Relaxed point defects in CaTeSb4Y4 (I4/mmm)

Each is one defect in a periodic cell, named by the atoms that it adds and removes. Nearby atoms may have rearranged, and its site needn't be the most stable one. Unless it was free, the lattice is the bulk crystal's, which may come from another functional.

One interstitial H atom (Ca4HSb16Te4Y16), relaxed in PBEsol with the lattice free:
41
Lattice="-2.1756 2.1664 15.4147 -6.5359 -2.1672 -15.4159 -2.1764 -6.4838 15.4125" pbc="T T T"
Sb -6.53 -2.091 -12.336
Y -6.529 -2.152 -9.257
Sb -6.529 -2.158 -6.21
Y -6.529 -2.162 -3.165
Te -6.542 -2.162 -0.024
Ca -4.346 -0.012 -0.046
H -8.706 -2.367 2.741
Y -6.454 -6.486 3.081
Sb -8.704 -4.408 3.093
Sb -4.349 -4.292 3.075
Y -6.534 -2.148 3.097
Y -2.163 -2.144 3.096
Sb -4.349 -0.017 3.074
Sb -6.523 -6.481 6.131
Y -4.349 -4.316 6.146
Sb -6.533 -2.156 6.137
Sb -2.163 -2.157 6.135
Y -4.348 0.004 6.147
Y -8.703 -4.326 6.182
Y -6.524 -6.481 9.196
Sb -8.704 -4.322 9.213
Sb -4.349 -4.316 9.197
Y -6.528 -2.156 9.201
Y -2.169 -2.155 9.197
Sb -4.348 0.004 9.196
Y -4.35 -4.322 12.244
Y -4.346 0.005 12.247
Sb -6.525 -6.486 12.264
Y -8.701 -4.321 12.254
Sb -6.526 -2.156 12.267
Sb -2.169 -2.16 12.258
Ca -2.167 -2.177 15.346
Te -8.693 -4.325 15.381
Te -4.358 -4.319 15.377
Ca -6.527 -2.148 15.371
Te -4.332 -0.001 15.388
Y -4.419 -4.32 18.493
Sb -4.35 -4.311 21.543
Y -4.349 -4.315 24.608
Sb -4.346 -4.314 27.674
Ca -4.348 -4.303 30.772
